Relaxed structures from a DFT study of these cases:
- an O vacancy with added 2 F near the interface of amorphous Al2O3 on amorphous InGaZnO4
- an O vacancy near the interface of amorphous Al2O3 on amorphous InGaZnO4

They can include metastable forms and reference structures, such as a clean host or a free molecule. Learned potentials proposed many of the starting structures, and made any amorphous part.

A periodic cell (Al52F2Ga20In20O157Zn20), relaxed in r2SCAN:
271
Lattice="11 0 0 0 11 0 0 0 25.6374" pbc="T T T"
O 7.55 9.449 0.274
O 0.259 9.93 0.313
Ga 8.239 3.715 0.376
In 2.565 3.976 0.505
O 5.629 7.103 0.502
Zn 6.899 0.22 0.695
Zn 3.5 0.517 0.681
Ga 5.665 5.267 1.067
O 8.931 5.312 1.104
In 10.916 6.124 1.121
In 3.543 7.475 1.058
O 1.394 7.667 1.108
In 9.396 9.084 1.108
O 5.906 3.206 1.161
O 3.838 5.326 1.474
O 3.087 2.199 1.644
O 9.057 2.637 1.65
Zn 10.966 2.894 1.696
O 3.316 9.846 1.673
O 0.409 0.977 1.804
Zn 1.464 9.589 1.89
O 0.908 4.495 2.174
O 5.819 0.283 2.368
O 8.791 10.587 2.507
Ga 5.784 2.112 2.581
O 9.645 7.519 2.551
O 6.395 5.57 2.838
Zn 8.438 5.8 2.966
Ga 10.366 0.291 3.132
O 4.314 7.705 3.06
Ga 2.822 2.019 3.439
O 0.389 9.706 3.526
In 4.265 9.891 3.53
Zn 8.841 2.863 3.552
O 1.068 6.728 3.729
O 7.135 2.095 3.846
O 4.579 2.692 3.883
Zn 4.955 4.703 3.923
Ga 1.33 4.883 3.974
Ga 10.725 7.955 3.998
O 2.908 0.386 4.238
In 7.372 10.924 4.165
O 1.594 3.012 4.334
O 9.348 4.548 4.271
Zn 2.898 7.117 4.262
In 6.027 7.319 4.298
O 10.083 1.457 4.525
O 6.024 9.386 4.484
O 3.193 5.186 4.583
O 7.923 6.897 5.006
O 2.962 8.829 5.13
Zn 1.595 10.176 5.058
Ga 5.716 2.444 5.495
O 6.156 4.259 5.507
O 8.755 10.066 5.517
Zn 0.119 2.949 5.669
O 10.636 8.112 5.795
O 0.838 4.907 5.911
O 6.575 0.907 5.962
In 8.264 4.992 5.971
O 5.043 6.829 6.123
In 2.785 4.064 6.4
In 9.767 0.539 6.533
O 4.146 2.356 6.589
In 8.65 8.235 6.612
O 0.813 10.737 6.745
Zn 0.27 6.526 6.761
In 3.865 8.289 6.948
O 9.72 2.631 7.049
Zn 2.755 0.934 7.067
O 1.495 2.521 7.171
O 4.135 10.393 7.313
Zn 5.637 5.389 7.355
O 9.379 6.295 7.403
O 1.728 7.678 7.623
In 6.341 10.824 7.683
O 7.407 4.416 7.791
O 7.017 8.81 7.805
Ga 0.794 9.288 7.916
O 3.989 4.522 8.054
O 8.418 0.41 8.178
In 8.071 2.551 8.527
Ga 4.395 2.713 8.558
O 10.1 9.044 8.646
O 6.058 1.879 8.659
In 0.228 3.055 8.79
Zn 8.498 5.516 9.037
O 3.314 1.168 9.1
O 4.182 8.319 9.054
O 5.933 6.11 9.25
Ga 3.857 10.216 9.225
O 1.94 9.763 9.356
O 10.921 1.119 9.524
Zn 2.239 7.598 9.589
O 9.421 3.818 9.654
In 6.296 8.145 9.662
O 5.676 10.388 9.824
O 1.667 3.915 10.001
In 9.34 10.939 10.043
Zn 1.631 0.538 10.079
O 8.303 7.069 10.241
Ga 9.971 7.907 10.163
Ga 4.679 5.282 10.296
O 4.519 3.416 10.386
O 0.475 6.93 10.395
Zn 6.087 1.272 10.56
O 8.04 1.522 10.599
O 3.195 6.395 10.752
Ga 2.856 3.024 11.185
O 9.736 9.367 11.336
In 1.179 5.33 11.609
O 2.167 1.409 11.67
In 9.188 2.858 11.719
O 3.402 9.337 11.794
O 5.433 5.91 11.991
Zn 7.522 6.279 11.973
Ga 4.232 7.489 11.956
O 5.912 8.464 11.957
O 5.199 1.208 12.237
O 10.968 3.651 12.269
O 8.124 4.538 12.398
Zn 5.015 10.308 12.367
O 2.809 4.235 12.546
O 10.099 1.04 12.73
Ga 0.92 1.27 12.997
Ga 9.8 8.951 13.147
O 8.319 7.738 13.244
Ga 2.296 9.099 13.281
Zn 4.348 4.889 13.405
O 0.551 8.279 13.419
O 3.261 7.339 13.487
O 0.539 5.624 13.644
Ga 5.921 2.029 13.674
O 7.775 2.173 13.75
Ga 6.703 8.43 13.767
O 1.558 10.753 13.838
O 5.867 3.837 14.009
Al 7.75 4.047 14.048
Al 0.07 3.986 14.063
O 6.26 10.183 14.052
O 0.97 2.477 14.335
Al 0.645 6.994 14.659
O 9.506 9.934 14.655
In 9.309 1.063 14.768
O 9.437 3.771 14.835
O 7.48 5.569 15.031
O 3.142 9.239 15.068
O 5.736 7.594 15.208
O 4.128 5.692 15.331
Al 3.654 7.508 15.304
O 5.312 1.44 15.361
Al 1.975 10.462 15.563
O 1.988 6.776 15.736
O 10.234 7.258 15.665
Al 6.184 10.922 15.655
O 3.078 3.399 15.817
Al 5.83 5.677 15.799
O 0.674 4.261 16.049
Al 8.658 6.503 16.024
Al 1.422 2.514 16.07
Al 2.459 5.047 16.075
O 7.818 0.325 16.209
Al 9.85 8.996 16.168
O 2.274 0.992 16.289
O 8.175 8.239 16.342
O 0.539 9.675 16.315
Al 4.604 2.758 16.391
O 10.547 1.863 16.489
Al 9.831 3.568 16.65
O 5.753 4.092 16.753
O 5.539 9.742 16.784
Al 6.506 8.202 16.912
O 8.084 2.818 17.238
O 8.948 5.151 17.176
O 3.967 7.66 17.292
O 6.643 6.369 17.357
Al 7.284 4.337 17.598
O 2.789 10.189 17.723
Al 7.89 1.159 17.761
O 4.316 1.951 17.921
O 2.52 5.199 17.854
Al 4.221 9.297 17.865
O 1.555 2.574 18.043
Al 1.055 9.608 18.008
Al 2.665 1.063 18.126
Al 2.735 6.869 18.326
O 10.149 9.117 18.384
O 10.343 3.526 18.48
O 1.38 7.972 18.513
O 6.484 0.534 18.642
Al 10.888 1.776 18.591
O 9.317 0.811 18.733
Al 1.164 4.288 18.659
O 6.716 8.488 18.697
O 0.873 0.183 18.803
O 0.149 5.772 18.888
Al 9.469 5.072 19.141
Al 7.195 6.782 19.13
Al 10.696 7.477 19.164
O 7.49 4.748 19.311
O 8.947 6.863 19.263
Al 5.138 1.537 19.463
Al 9.477 10.287 19.602
O 4.539 9.333 19.662
Al 6.372 9.95 19.788
O 3.332 0.932 19.884
O 3.437 6.716 19.95
O 0.427 1.885 20.397
O 1.851 4.189 20.377
O 5.962 6.371 20.36
O 6 2.813 20.474
O 7.998 10.146 20.485
Al 0.984 0.179 20.681
Al 6.228 4.616 20.798
Al 4.824 7.729 20.791
O 5.561 0.364 20.865
O 9.797 4.777 20.875
O 0.076 7.629 20.9
O 2.121 9.752 20.875
Al 3.779 10.536 20.924
O 10.455 10.341 21.029
Al 2.904 5.453 21.072
O 6.179 8.787 21.438
Al 1.197 2.958 21.498
O 4.357 4.621 21.725
Al 10.923 5.99 21.653
Al 1.661 8.184 21.77
Al 6.587 1.637 21.854
O 1.67 6.234 22.078
O 3.574 8.03 22.109
Al 7.57 9.615 22.121
O 8.306 2.246 22.267
Al 9.081 4.018 22.332
O 7.356 4.77 22.259
O 0.99 0.462 22.497
O 2.616 2.499 22.554
O 0.055 3.629 22.649
O 3.849 10.929 22.747
Al 10.592 10.26 22.837
O 6.918 0.059 23.008
Al 4.108 3.372 22.956
O 9.042 9.108 22.982
O 5.602 2.421 23.131
O 9.844 6.019 23.055
F 5.505 6.591 23.157
Al 2.441 0.851 23.311
O 0.704 8.835 23.267
Al 6.886 5.683 23.678
Al 9.361 7.523 23.771
Al 4.025 7.757 23.783
Al 5.3 10.705 23.754
Al 8.708 1.707 23.929
O 10.004 0.513 24.205
O 5.373 8.985 24.206
O 9.226 3.534 24.305
O 7.691 7.143 24.265
Al 0.028 3.857 24.372
F 3.602 6.196 24.47
O 4.044 3.403 24.731
O 2.831 8.497 24.857
O 2.105 0.545 24.966
Al 5.687 2.568 25.015
Al 1.045 8.49 25.039
O 6.662 4.608 25.067
O 5.158 0.732 25.217
O 7.466 1.881 25.199
O 0.952 5.098 25.173
Al 6.594 8.189 25.203
O 10.277 7.706 25.269
O 0.532 2.551 25.416
Al 0.425 0.742 25.561

A periodic cell (Al52F2Ga20In20O157Zn20), relaxed in r2SCAN:
271
Lattice="11 0 0 0 11 0 0 0 25.6374" pbc="T T T"
O 0.252 9.878 0.203
Ga 8.271 3.638 0.326
O 7.58 9.348 0.362
In 2.542 3.869 0.511
O 5.624 7.061 0.499
Zn 3.55 0.549 0.641
Zn 6.84 0.087 0.665
In 3.558 7.472 1.023
Ga 5.664 5.237 1.087
O 8.913 5.248 1.073
In 9.438 9.035 1.106
O 5.93 3.198 1.199
In 10.926 6.09 1.191
O 1.363 7.722 1.161
O 3.807 5.317 1.312
O 3.353 9.77 1.524
O 9.095 2.587 1.634
Zn 10.99 2.824 1.646
O 0.409 0.896 1.733
O 3.061 2.142 1.691
Zn 1.473 9.658 1.815
O 0.905 4.411 2.207
O 5.811 0.242 2.371
O 9.654 7.453 2.549
O 8.82 10.526 2.53
Ga 5.83 2.073 2.588
O 6.376 5.547 2.862
Zn 8.424 5.739 2.936
O 4.318 7.668 3.036
Ga 10.386 0.259 3.113
In 4.279 9.839 3.436
Ga 2.861 1.973 3.479
Zn 8.873 2.829 3.53
O 0.42 9.678 3.495
O 1.073 6.668 3.702
O 7.184 2.033 3.839
O 4.617 2.64 3.899
Zn 4.998 4.653 3.984
Ga 1.351 4.83 3.981
Ga 10.76 7.928 3.969
In 7.383 10.87 4.15
O 2.917 0.296 4.159
Zn 2.899 7.082 4.229
O 9.337 4.523 4.259
In 6.028 7.294 4.302
O 1.667 2.972 4.411
O 10.141 1.437 4.505
O 6.012 9.354 4.467
O 3.218 5.157 4.564
O 7.917 6.873 5.03
Zn 1.615 10.129 5.043
O 2.974 8.778 5.114
Ga 5.717 2.387 5.516
O 6.182 4.193 5.533
O 8.766 10.04 5.517
Zn 0.133 2.928 5.684
O 10.657 8.09 5.767
O 0.85 4.885 5.904
O 6.584 0.857 5.953
In 8.278 4.969 5.971
O 5.055 6.799 6.133
In 2.792 4.024 6.385
In 9.776 0.527 6.502
O 4.136 2.303 6.594
In 8.67 8.21 6.603
Zn 0.293 6.513 6.743
O 0.836 10.726 6.728
In 3.875 8.275 6.933
O 9.713 2.616 7.03
Zn 2.725 0.912 7.113
O 1.49 2.509 7.205
O 4.124 10.381 7.317
Zn 5.646 5.377 7.379
O 9.411 6.279 7.403
O 1.739 7.672 7.617
In 6.347 10.796 7.676
O 7.416 4.426 7.803
O 7.034 8.79 7.807
Ga 0.81 9.283 7.905
O 3.994 4.496 8.028
O 8.428 0.403 8.153
In 8.073 2.542 8.503
O 6.066 1.865 8.641
Ga 4.403 2.704 8.553
O 10.11 9.036 8.621
In 0.24 3.043 8.82
Zn 8.523 5.509 9.035
O 3.323 1.161 9.139
O 4.186 8.313 9.05
Ga 3.862 10.209 9.223
O 5.928 6.102 9.276
O 1.942 9.759 9.359
O 10.944 1.106 9.55
O 9.417 3.793 9.64
Zn 2.255 7.6 9.578
In 6.297 8.138 9.661
O 5.687 10.377 9.811
O 1.706 3.901 10
In 9.348 10.92 9.995
Zn 1.64 0.51 10.141
Ga 9.985 7.896 10.135
O 8.317 7.065 10.232
Ga 4.698 5.281 10.349
O 4.553 3.415 10.378
O 0.493 6.932 10.387
Zn 6.095 1.257 10.544
O 8.047 1.491 10.591
O 3.204 6.412 10.768
Ga 2.894 3.002 11.176
O 9.762 9.367 11.304
In 1.253 5.351 11.589
O 2.171 1.416 11.716
In 9.156 2.854 11.704
O 3.388 9.38 11.819
O 5.435 5.938 12.022
Zn 7.519 6.29 11.968
Ga 4.225 7.52 11.978
O 5.899 8.492 11.965
O 5.223 1.227 12.232
O 10.919 3.747 12.174
O 8.111 4.546 12.395
Zn 5.013 10.333 12.386
O 2.86 4.236 12.514
O 10.129 1.129 12.772
Ga 0.949 1.314 13.071
Ga 9.803 8.93 13.1
O 8.307 7.749 13.215
Ga 2.286 9.15 13.311
Zn 4.353 4.905 13.44
O 0.557 8.28 13.412
O 3.254 7.378 13.507
Ga 5.943 2.047 13.671
O 0.667 5.598 13.686
O 7.799 2.215 13.779
Ga 6.702 8.455 13.769
Al 10.994 4.019 13.922
O 1.513 10.781 13.913
O 5.869 3.847 14.011
Al 7.742 4.092 14.059
O 6.272 10.215 14.058
O 0.985 2.627 14.333
O 9.487 9.938 14.582
Al 0.676 6.999 14.657
In 9.307 1.063 14.778
O 9.459 3.907 14.838
O 7.452 5.615 15.032
O 3.123 9.277 15.082
O 5.739 7.649 15.219
O 4.136 5.736 15.338
Al 3.667 7.557 15.318
O 5.325 1.472 15.358
O 10.219 7.255 15.598
Al 1.955 10.472 15.65
Al 6.194 10.956 15.663
O 3.069 3.437 15.82
Al 5.829 5.744 15.844
O 1.993 6.818 15.774
Al 8.655 6.506 16.03
Al 1.385 2.562 16.091
Al 2.489 5.089 16.097
Al 9.834 8.994 16.059
O 7.837 0.318 16.223
O 2.236 1.043 16.29
O 10.513 1.904 16.408
Al 4.604 2.794 16.38
O 0.695 4.296 16.352
O 8.195 8.258 16.356
O 0.468 9.701 16.366
Al 9.811 3.595 16.667
O 5.742 4.139 16.767
O 5.538 9.793 16.796
Al 6.521 8.26 16.943
O 8.059 2.825 17.227
O 8.899 5.168 17.193
O 3.978 7.73 17.271
O 6.624 6.441 17.382
Al 7.269 4.339 17.629
O 2.733 10.21 17.681
Al 7.914 1.168 17.774
O 4.307 1.964 17.892
O 2.587 5.25 17.87
Al 4.202 9.367 17.864
Al 2.64 1.097 18.131
O 1.522 2.575 18.088
Al 0.98 9.626 18.076
Al 2.741 6.936 18.282
Al 1.086 4.36 18.439
O 10.274 3.514 18.507
O 6.497 0.567 18.649
O 1.382 7.997 18.551
O 10.183 9.116 18.555
Al 10.89 1.82 18.716
O 6.76 8.556 18.72
O 9.335 0.827 18.763
O 0.069 5.797 18.763
O 0.875 0.222 18.866
Al 9.444 5.082 19.2
Al 7.199 6.837 19.164
Al 10.702 7.458 19.249
O 7.45 4.795 19.329
Al 5.136 1.577 19.438
O 8.939 6.875 19.377
O 4.546 9.411 19.651
Al 9.483 10.314 19.674
Al 6.397 10.01 19.816
O 3.344 0.977 19.868
O 3.465 6.795 19.887
O 1.75 4.32 20.285
O 5.981 2.869 20.412
O 5.951 6.46 20.385
O 0.42 1.922 20.495
O 8.007 10.219 20.552
Al 0.992 0.217 20.748
Al 6.135 4.673 20.772
Al 4.824 7.828 20.788
O 5.569 0.436 20.875
O 9.794 4.717 20.917
Al 2.953 5.449 20.873
O 2.151 9.816 20.873
Al 3.81 10.618 20.944
O 0.239 7.413 20.961
O 10.491 10.32 21.085
O 6.169 8.882 21.445
Al 1.282 3.056 21.456
O 4.365 4.631 21.591
Al 1.693 8.268 21.724
Al 6.538 1.766 21.822
Al 0.08 5.757 21.811
O 3.575 8.048 22.084
O 8.252 2.368 22.196
O 1.948 6.249 22.201
Al 7.556 9.674 22.186
Al 8.893 4.155 22.349
O 7.223 4.879 22.261
O 2.663 2.533 22.49
O 1.02 0.468 22.557
O 0.42 4.01 22.646
O 3.886 0.013 22.749
Al 10.612 10.242 22.884
O 7.014 0.229 23.015
O 9.034 9.093 23.009
O 5.593 2.577 23.122
Al 4.038 3.519 23.063
O 9.807 5.985 23.052
Al 2.486 0.927 23.328
O 0.756 8.831 23.259
F 5.2 6.504 23.396
Al 3.341 6.822 23.359
Al 6.72 5.7 23.718
Al 5.347 10.769 23.74
Al 8.605 1.636 23.802
Al 9.282 7.475 23.761
F 3.366 5.111 23.874
O 9.963 0.514 24.151
O 9.275 3.539 24.173
O 7.6 7.123 24.211
O 5.539 9.166 24.23
Al 0.05 3.898 24.343
O 2.691 7.686 24.708
O 3.957 3.045 24.828
O 2.128 0.499 24.964
Al 5.705 2.572 25.026
O 6.574 4.564 25.05
Al 0.996 8.327 25.015
O 5.246 0.749 25.24
O 7.501 1.949 25.173
O 10.254 7.618 25.241
Al 6.536 8.198 25.186
O 0.548 2.531 25.337
O 0.932 5.096 25.256
Al 0.418 0.705 25.483

A periodic cell (Al52F2Ga20In20O157Zn20), relaxed in r2SCAN:
271
Lattice="11 0 0 0 11 0 0 0 25.6374" pbc="T T T"
O 7.581 9.402 0.193
O 0.253 9.917 0.312
Ga 8.264 3.553 0.422
In 2.623 4.015 0.532
O 5.679 7.122 0.544
Zn 3.445 0.537 0.661
Zn 6.826 0.088 0.756
Ga 5.727 5.282 1.035
In 3.581 7.491 1.045
O 9 5.19 1.127
In 10.946 6.088 1.119
O 1.415 7.636 1.089
In 9.39 9.042 1.126
O 5.939 3.129 1.177
O 3.904 5.331 1.489
O 3.039 2.209 1.634
Zn 10.933 2.871 1.71
O 3.313 9.86 1.659
O 0.401 0.948 1.805
O 9.013 2.538 1.764
Zn 1.461 9.602 1.885
O 0.933 4.455 2.161
O 5.807 0.236 2.413
O 9.643 7.467 2.545
O 8.761 10.534 2.518
Ga 5.797 2.07 2.606
O 6.426 5.55 2.832
Zn 8.457 5.737 2.952
Ga 10.336 0.275 3.123
O 4.315 7.703 3.059
Ga 2.806 2.005 3.435
O 0.366 9.678 3.51
In 4.252 9.874 3.538
Zn 8.827 2.835 3.647
O 1.07 6.7 3.703
O 7.117 2.057 3.896
O 4.567 2.667 3.876
Zn 4.962 4.679 3.892
Ga 1.335 4.86 3.972
Ga 10.723 7.921 3.991
O 2.882 0.366 4.221
In 7.364 10.888 4.215
O 1.579 2.993 4.338
O 9.358 4.534 4.302
Zn 2.9 7.096 4.258
In 6.032 7.298 4.301
O 10.08 1.418 4.542
O 6.003 9.362 4.517
O 3.199 5.164 4.563
O 7.919 6.898 5.038
Zn 1.57 10.153 5.047
O 2.946 8.811 5.124
Ga 5.715 2.428 5.503
O 6.153 4.245 5.499
O 8.761 10.05 5.548
Zn 0.12 2.944 5.684
O 10.642 8.089 5.785
O 0.853 4.903 5.91
O 6.563 0.887 5.992
In 8.258 4.998 5.985
O 5.028 6.813 6.12
In 2.793 4.055 6.396
In 9.778 0.526 6.558
O 4.141 2.342 6.588
In 8.666 8.224 6.641
O 0.823 10.726 6.746
Zn 0.282 6.517 6.768
In 3.869 8.289 6.943
Zn 2.748 0.924 7.076
O 9.719 2.622 7.052
O 1.496 2.519 7.178
O 4.128 10.385 7.32
Zn 5.632 5.386 7.362
O 9.395 6.284 7.42
O 1.738 7.674 7.624
In 6.342 10.812 7.71
O 7.402 4.415 7.798
O 7.022 8.801 7.823
Ga 0.805 9.282 7.925
O 3.989 4.512 8.05
O 8.421 0.405 8.197
In 8.072 2.548 8.531
Ga 4.394 2.709 8.56
O 10.103 9.032 8.632
O 6.06 1.879 8.665
In 0.235 3.054 8.8
Zn 8.5 5.51 9.047
O 3.314 1.165 9.105
O 4.187 8.315 9.054
Ga 3.856 10.21 9.234
O 5.935 6.102 9.259
O 1.94 9.759 9.368
O 10.927 1.11 9.515
Zn 2.252 7.591 9.588
O 9.425 3.812 9.655
In 6.297 8.136 9.674
O 5.673 10.39 9.838
O 1.682 3.912 10.002
Zn 1.634 0.537 10.09
In 9.343 10.948 10.061
O 8.311 7.067 10.244
Ga 9.977 7.905 10.156
Ga 4.692 5.277 10.32
O 4.528 3.413 10.389
O 0.483 6.931 10.385
Zn 6.086 1.286 10.565
O 8.042 1.528 10.612
O 3.205 6.396 10.76
Ga 2.866 3.022 11.192
O 9.749 9.367 11.331
In 1.2 5.339 11.603
O 2.173 1.409 11.677
In 9.196 2.865 11.726
O 3.418 9.344 11.797
O 5.442 5.914 12.003
Zn 7.532 6.288 11.98
Ga 4.242 7.495 11.963
O 5.927 8.463 11.958
O 5.203 1.22 12.242
O 10.972 3.674 12.256
O 8.129 4.545 12.397
Zn 5.033 10.316 12.361
O 2.825 4.24 12.545
O 10.123 1.051 12.739
Ga 0.945 1.269 13.023
Ga 9.819 8.957 13.145
O 8.337 7.744 13.245
Ga 2.32 9.118 13.294
Zn 4.348 4.903 13.428
O 0.574 8.295 13.412
O 3.277 7.344 13.495
O 0.563 5.64 13.635
Ga 5.933 2.046 13.671
O 7.789 2.186 13.75
Ga 6.721 8.439 13.768
O 1.591 10.766 13.869
O 5.877 3.851 14.015
Al 0.084 4.006 14.043
Al 7.763 4.057 14.05
O 6.285 10.196 14.036
O 0.995 2.513 14.329
Al 0.674 7.009 14.65
O 9.521 9.945 14.649
In 9.324 1.074 14.771
O 9.459 3.79 14.826
O 7.496 5.577 15.032
O 3.185 9.251 15.065
O 5.759 7.603 15.211
Al 3.675 7.52 15.314
O 5.324 1.454 15.355
O 4.149 5.711 15.351
O 10.256 7.267 15.649
Al 2.025 10.469 15.603
Al 6.203 10.937 15.637
O 2.008 6.798 15.735
O 3.096 3.438 15.83
Al 5.851 5.687 15.809
Al 8.683 6.513 16.009
Al 1.446 2.548 16.063
O 0.692 4.288 16.07
Al 2.476 5.084 16.112
O 7.831 0.34 16.202
Al 9.873 9.002 16.155
O 2.296 1.032 16.274
O 8.196 8.244 16.337
O 0.561 9.672 16.307
Al 4.619 2.774 16.387
O 10.57 1.881 16.483
Al 9.859 3.594 16.64
O 5.775 4.1 16.76
O 5.567 9.761 16.764
Al 6.523 8.216 16.908
O 8.111 2.833 17.212
O 8.978 5.173 17.167
O 4.009 7.679 17.317
O 6.669 6.373 17.366
Al 7.314 4.351 17.591
O 2.787 10.2 17.642
Al 7.896 1.181 17.75
Al 4.24 9.341 17.844
O 4.32 1.957 17.91
O 2.547 5.237 17.897
O 1.572 2.595 18.041
Al 1.079 9.602 18.001
Al 2.67 1.082 18.116
Al 2.832 6.891 18.416
O 10.179 9.111 18.365
O 10.356 3.535 18.471
O 1.437 7.973 18.533
Al 10.898 1.783 18.554
O 6.496 0.578 18.652
O 9.328 0.81 18.708
Al 1.182 4.296 18.669
O 6.752 8.507 18.684
O 0.897 0.199 18.769
O 0.168 5.774 18.92
Al 9.486 5.067 19.146
Al 7.23 6.816 19.117
Al 10.731 7.484 19.144
O 7.559 4.722 19.306
O 8.981 6.865 19.284
Al 5.126 1.546 19.452
O 4.56 9.517 19.578
Al 9.471 10.28 19.568
Al 6.346 9.959 19.757
O 3.341 0.965 19.894
O 3.525 6.694 20.048
O 0.407 1.889 20.377
O 5.994 2.864 20.439
O 1.842 4.159 20.395
O 6.071 6.356 20.378
O 7.989 10.139 20.453
Al 0.98 0.195 20.645
Al 6.321 4.633 20.815
O 2.099 9.78 20.826
O 5.601 0.422 20.916
O 9.856 4.716 20.88
O 0.095 7.672 20.872
Al 3.77 10.52 20.904
O 10.452 10.351 20.99
Al 2.892 5.41 21.094
Al 4.928 7.524 21.142
O 6.133 8.85 21.419
Al 1.177 2.931 21.512
Al 10.896 6.039 21.607
Al 1.659 8.211 21.744
Al 6.531 1.736 21.773
O 4.354 4.617 21.751
O 1.646 6.219 22.064
O 3.479 8.161 22.126
Al 7.571 9.582 22.063
Al 9.136 3.737 22.204
O 7.462 4.633 22.232
O 8.293 2.08 22.261
O 0.992 0.461 22.472
O 2.606 2.53 22.583
O 10.951 3.437 22.684
F 5.352 6.83 22.828
Al 10.612 10.234 22.781
O 3.845 10.951 22.761
O 9.03 9.102 22.909
Al 4.12 3.39 22.986
O 9.85 6.155 22.994
O 7.011 -0.001 23.121
O 5.61 2.397 23.14
Al 2.425 0.877 23.309
O 0.685 8.822 23.262
Al 8.373 1.103 23.787
Al 9.399 7.607 23.759
Al 4.016 7.783 23.759
Al 5.287 10.695 23.769
Al 7.733 5.311 23.854
O 9.919 0.329 24.133
O 9.061 4.052 24.235
O 7.746 7.051 24.247
O 5.384 8.982 24.211
Al 10.88 3.87 24.373
F 3.702 6.226 24.507
O 4.072 3.392 24.758
O 2.832 8.517 24.858
O 2.02 0.685 24.973
Al 5.721 2.574 25.036
Al 1.048 8.485 25.041
O 6.705 4.553 25.124
Al 6.621 8.106 25.13
O 5.175 0.717 25.238
O 7.529 1.847 25.161
O 0.976 4.981 25.162
O 10.287 7.692 25.28
O 0.037 2.482 25.392
Al 0.308 0.726 25.543
